Relaxed structures: P-62m TaN(11-20) on Fm-3m SrTe(100)

5 cells of TaN(11-20) on 6 of SrTe(100), with [1-101] along [011]; the film is strained by +2.8% and −0.4% in the plane and −0.6% along its normal. The learned potential PET-MAD placed the film on the substrate, for up to three pairs of terminations. DFT then relaxed up to 6 Å on each side of the interface, with the rest of the substrate held and the rest of the film rigid, and the same atoms of each slab alone.

The interface (75 N, 36 Sr, 75 Ta and 36 Te atoms), relaxed in r2SCAN+rVV10:
222
Lattice="-9.446 0 0 -4.723 -14.169 0 0 0 44.8" pbc="T T F"
Te -14.165 -14.165 7.066
Te -9.442 -14.165 7.066
Te -9.442 -9.442 7.066
Te -4.719 -9.442 7.066
Te -9.442 -4.719 7.066
Te -4.719 -4.719 7.066
Sr -11.801 -11.805 7.192
Sr -7.078 -11.805 7.192
Sr -11.801 -7.082 7.192
Sr -7.078 -7.082 7.192
Sr -7.078 -2.359 7.192
Sr -2.355 -2.359 7.192
Sr -14.162 -14.165 10.408
Sr -9.439 -14.165 10.408
Sr -9.439 -9.442 10.408
Sr -4.716 -9.442 10.408
Sr -9.439 -4.718 10.408
Sr -4.716 -4.718 10.408
Te -11.804 -11.803 10.451
Te -7.081 -11.803 10.451
Te -11.804 -7.081 10.451
Te -7.081 -7.081 10.451
Te -7.081 -2.357 10.451
Te -2.358 -2.357 10.451
Sr -11.807 -11.807 13.758
Sr -7.085 -11.807 13.758
Te -9.446 -9.446 13.758
Te -4.723 -9.446 13.758
Sr -7.085 -7.085 13.758
Sr -2.361 -7.085 13.758
Te -9.446 -4.723 13.758
Te -4.723 -4.723 13.758
Sr -7.085 -2.361 13.758
Sr -2.361 -2.361 13.758
Te -4.723 0 13.758
Te 0 0 13.758
Te -11.807 -11.807 17.098
Te -7.085 -11.807 17.098
Sr -9.446 -9.446 17.098
Sr -4.723 -9.446 17.098
Te -7.085 -7.085 17.098
Te -2.361 -7.085 17.098
Sr -9.446 -4.723 17.098
Sr -4.723 -4.723 17.098
Te -7.085 -2.361 17.098
Te -2.361 -2.361 17.098
Sr -4.723 0 17.098
Sr 0 0 17.098
Sr -2.389 -7.077 20.341
Te -9.447 -14.162 20.434
Sr -7.082 -11.813 20.356
Te -4.74 -9.441 20.439
Sr -7.109 -7.07 20.446
Te -9.485 -4.716 20.448
Sr -7.102 -2.361 20.393
Sr -11.831 -11.817 20.454
Te -9.463 -9.453 20.463
Te -4.74 -4.719 20.46
Sr -2.386 -2.362 20.467
Te -0.024 -0.009 20.456
Te -6.98 -11.831 23.609
Te -2.469 -7.053 23.572
Te -7.129 -2.345 23.624
Te -7.237 -7.059 23.748
Te -11.755 -11.827 23.779
Sr -9.467 -9.447 23.848
Sr -4.724 -9.44 23.829
Sr -4.72 -0.012 23.801
Sr -9.525 -4.685 23.854
Sr -4.866 -4.697 23.932
Te -2.443 -2.356 23.913
Sr -9.429 -0.026 23.921
N -13.702 -12.896 26.32
N -3.304 -9.884 26.308
N -6.513 -8.966 26.327
N -5.523 -5.962 26.318
N -10.726 -4.372 26.325
N -3.792 -0.315 26.323
N -7.582 -11.704 26.417
N -11.708 -7.131 26.42
N -4.705 -3.235 26.35
N -9.789 -1.462 26.351
N -11.062 -13.718 26.715
N -10.092 -10.784 26.706
N -9.165 -8.059 26.69
N -8.187 -5.138 26.69
N -7.261 -2.345 26.889
Ta -12.063 -11.769 27.046
Ta -7.186 -7.085 27.054
Ta -5.868 -12.258 27.245
Ta -11.087 -8.94 27.238
Ta -2.969 -3.726 27.183
Ta -9.171 -3.271 27.236
Ta -5.348 -1.415 27.221
Ta -2.097 -0.963 27.167
Ta -9.149 -12.728 27.26
Ta -8.175 -9.911 27.253
Ta -4.908 -9.427 27.327
Ta -3.945 -6.595 27.281
Ta -10.106 -6.124 27.257
Ta -6.291 -4.237 27.252
Ta -8.226 -0.449 27.266
N -12.725 -13.109 28.829
N -11.795 -10.303 28.818
N -7.467 -8.548 28.825
N -6.529 -5.744 28.818
N -8.44 -11.396 28.879
N -10.816 -7.462 28.872
N -9.867 -4.615 28.857
N -5.567 -2.906 28.871
N -8.959 -1.778 28.88
N -4.66 -0.074 28.856
N -3.003 -3.755 29.25
N -2.078 -0.929 29.239
N -5.857 -12.266 29.284
N -3.953 -6.588 29.311
N -4.907 -9.429 29.353
Ta -4.919 -14.153 29.846
Ta -11.058 -13.672 29.828
Ta -7.747 -13.201 29.839
Ta -3.95 -11.33 29.82
Ta -10.123 -10.846 29.828
Ta -9.138 -8.009 29.83
Ta -5.864 -7.524 29.823
Ta -2.059 -5.654 29.841
Ta -8.193 -5.181 29.828
Ta -4.892 -4.699 29.847
Ta -1.129 -2.817 29.837
Ta -7.263 -2.346 29.826
Ta -3.955 -1.867 29.835
Ta -6.803 -10.363 29.855
Ta -3.01 -8.492 29.855
N -13.635 -12.831 31.411
N -7.51 -11.691 31.409
N -12.691 -9.997 31.411
N -6.565 -8.858 31.409
N -11.746 -7.163 31.411
N -5.62 -6.024 31.409
N -10.801 -4.329 31.411
N -4.676 -3.19 31.409
N -9.857 -1.495 31.411
N -3.731 -0.356 31.409
N -11.044 -13.679 31.875
N -10.099 -10.846 31.875
N -9.155 -8.012 31.875
N -8.21 -5.178 31.875
N -7.265 -2.344 31.875
Ta -9.154 -12.733 32.424
Ta -5.851 -12.26 32.427
Ta -11.99 -11.789 32.424
Ta -8.21 -9.9 32.424
Ta -4.906 -9.426 32.427
Ta -11.046 -8.956 32.424
Ta -7.265 -7.066 32.424
Ta -3.961 -6.593 32.427
Ta -10.101 -6.122 32.424
Ta -6.321 -4.232 32.424
Ta -3.017 -3.759 32.427
Ta -9.156 -3.288 32.424
Ta -5.376 -1.398 32.424
Ta -2.072 -0.925 32.427
Ta -8.212 -0.454 32.424
N -12.673 -13.139 34.021
N -8.47 -11.388 34.029
N -11.728 -10.305 34.021
N -7.525 -8.555 34.029
N -10.784 -7.471 34.021
N -6.58 -5.721 34.029
N -9.839 -4.637 34.021
N -5.636 -2.887 34.029
N -8.895 -1.803 34.021
N -4.691 -0.053 34.029
N -5.847 -12.263 34.417
N -4.902 -9.429 34.417
N -3.958 -6.595 34.417
N -3.013 -3.762 34.417
N -2.069 -0.928 34.417
Ta -4.914 -14.149 34.986
Ta -7.728 -13.21 34.969
Ta -3.969 -11.316 34.986
Ta -6.783 -10.377 34.969
Ta -3.024 -8.482 34.986
Ta -5.838 -7.543 34.969
Ta -2.08 -5.648 34.986
Ta -4.894 -4.709 34.969
Ta -1.135 -2.814 34.986
Ta -3.949 -1.875 34.969
Ta -11.057 -13.679 35.13
Ta -10.113 -10.845 35.13
Ta -9.168 -8.011 35.13
Ta -8.224 -5.177 35.13
Ta -7.279 -2.344 35.13
N -4.327 -12.769 36.594
N -7.342 -11.767 36.562
N -3.382 -9.935 36.594
N -6.397 -8.933 36.562
N -2.438 -7.102 36.594
N -5.452 -6.099 36.562
N -1.493 -4.268 36.594
N -4.508 -3.265 36.562
N -0.548 -1.434 36.594
N -3.563 -0.432 36.562
Ta -11.89 -11.819 37.274
Ta -10.945 -8.986 37.274
Ta -10.001 -6.152 37.274
Ta -9.056 -3.318 37.274
Ta -8.111 -0.484 37.274
Ta -9.111 -12.749 37.41
Ta -8.167 -9.915 37.41
Ta -7.222 -7.081 37.41
Ta -6.277 -4.247 37.41
Ta -5.333 -1.413 37.41
N -10.955 -13.704 37.532
N -10.011 -10.871 37.532
N -9.066 -8.037 37.532
N -8.121 -5.203 37.532
N -7.177 -2.369 37.532
Ta -5.852 -12.266 37.753
Ta -4.907 -9.432 37.753
Ta -3.962 -6.598 37.753
Ta -3.018 -3.765 37.753
Ta -2.073 -0.931 37.753

The strained slab of P-62m TaN(11-20) alone (75 N and 75 Ta atoms), relaxed in r2SCAN+rVV10:
150
Lattice="-9.446 0 0 -4.723 -14.169 0 0 0 25.6" pbc="T T F"
N -13.68 -12.812 7.102
N -7.535 -11.707 7.102
N -12.735 -9.978 7.102
N -6.591 -8.873 7.102
N -11.79 -7.144 7.102
N -5.646 -6.04 7.102
N -10.846 -4.311 7.102
N -4.702 -3.206 7.102
N -9.901 -1.477 7.102
N -3.757 -0.372 7.102
N -11.08 -13.676 7.493
N -10.136 -10.842 7.493
N -9.191 -8.009 7.493
N -8.246 -5.175 7.493
N -7.302 -2.341 7.493
Ta -9.147 -12.743 7.925
Ta -12.067 -11.774 7.925
Ta -8.203 -9.909 7.925
Ta -11.123 -8.94 7.925
Ta -7.258 -7.076 7.925
Ta -10.178 -6.106 7.925
Ta -6.314 -4.242 7.925
Ta -9.234 -3.273 7.925
Ta -5.369 -1.408 7.925
Ta -8.289 -0.439 7.925
Ta -5.885 -12.26 7.987
Ta -4.94 -9.426 7.987
Ta -3.996 -6.592 7.987
Ta -3.051 -3.759 7.987
Ta -2.106 -0.925 7.987
N -12.755 -13.123 9.589
N -8.462 -11.397 9.588
N -11.811 -10.289 9.589
N -7.517 -8.563 9.588
N -10.866 -7.455 9.589
N -6.573 -5.73 9.588
N -9.922 -4.621 9.589
N -5.628 -2.896 9.588
N -8.977 -1.788 9.589
N -4.683 -0.062 9.588
N -5.886 -12.26 10.036
N -4.941 -9.426 10.036
N -3.997 -6.592 10.036
N -3.052 -3.758 10.036
N -2.107 -0.924 10.036
Ta -4.938 -14.156 10.581
Ta -11.081 -13.678 10.566
Ta -7.779 -13.197 10.581
Ta -3.994 -11.322 10.581
Ta -10.136 -10.844 10.566
Ta -6.834 -10.363 10.581
Ta -3.049 -8.488 10.581
Ta -9.192 -8.01 10.566
Ta -5.89 -7.529 10.581
Ta -2.105 -5.654 10.581
Ta -8.247 -5.177 10.566
Ta -4.945 -4.695 10.581
Ta -1.16 -2.821 10.581
Ta -7.302 -2.343 10.566
Ta -4.001 -1.861 10.581
N -7.546 -11.69 12.148
N -6.601 -8.857 12.148
N -5.656 -6.023 12.148
N -4.712 -3.189 12.148
N -3.767 -0.355 12.148
N -13.671 -12.829 12.15
N -12.727 -9.996 12.15
N -11.782 -7.162 12.15
N -10.837 -4.328 12.15
N -9.893 -1.494 12.15
N -11.08 -13.678 12.614
N -10.135 -10.845 12.614
N -9.191 -8.011 12.614
N -8.246 -5.177 12.614
N -7.301 -2.343 12.614
Ta -9.19 -12.732 13.163
Ta -5.887 -12.259 13.166
Ta -12.026 -11.788 13.163
Ta -8.246 -9.899 13.163
Ta -4.942 -9.425 13.166
Ta -11.082 -8.954 13.163
Ta -7.301 -7.065 13.163
Ta -3.997 -6.591 13.166
Ta -10.137 -6.121 13.163
Ta -6.356 -4.231 13.163
Ta -3.053 -3.758 13.166
Ta -9.192 -3.287 13.163
Ta -5.412 -1.397 13.163
Ta -2.108 -0.924 13.166
Ta -8.248 -0.453 13.163
N -12.709 -13.137 14.76
N -8.506 -11.387 14.768
N -11.764 -10.304 14.76
N -7.561 -8.553 14.768
N -10.82 -7.47 14.76
N -6.617 -5.72 14.768
N -9.875 -4.636 14.76
N -5.672 -2.886 14.768
N -8.931 -1.802 14.76
N -4.727 -0.052 14.768
N -5.883 -12.262 15.156
N -4.938 -9.428 15.156
N -3.994 -6.594 15.156
N -3.049 -3.76 15.156
N -2.105 -0.927 15.156
Ta -4.95 -14.148 15.724
Ta -7.764 -13.209 15.708
Ta -4.005 -11.315 15.724
Ta -6.819 -10.375 15.708
Ta -3.06 -8.481 15.724
Ta -5.875 -7.542 15.708
Ta -2.116 -5.647 15.724
Ta -4.93 -4.708 15.708
Ta -1.171 -2.813 15.724
Ta -3.985 -1.874 15.708
Ta -11.093 -13.678 15.869
Ta -10.149 -10.844 15.869
Ta -9.204 -8.01 15.869
Ta -8.26 -5.176 15.869
Ta -7.315 -2.342 15.869
N -4.363 -12.768 17.333
N -7.378 -11.766 17.301
N -3.418 -9.934 17.333
N -6.433 -8.932 17.301
N -2.474 -7.101 17.333
N -5.488 -6.098 17.301
N -1.529 -4.267 17.333
N -4.544 -3.264 17.301
N -0.585 -1.433 17.333
N -3.599 -0.431 17.301
Ta -11.926 -11.818 18.013
Ta -10.981 -8.984 18.013
Ta -10.037 -6.151 18.013
Ta -9.092 -3.317 18.013
Ta -8.147 -0.483 18.013
Ta -9.147 -12.748 18.149
Ta -8.203 -9.914 18.149
Ta -7.258 -7.08 18.149
Ta -6.313 -4.246 18.149
Ta -5.369 -1.412 18.149
N -10.991 -13.703 18.27
N -10.047 -10.87 18.27
N -9.102 -8.036 18.27
N -8.158 -5.202 18.27
N -7.213 -2.368 18.27
Ta -5.888 -12.265 18.492
Ta -4.943 -9.431 18.492
Ta -3.998 -6.597 18.492
Ta -3.054 -3.764 18.492
Ta -2.109 -0.93 18.492
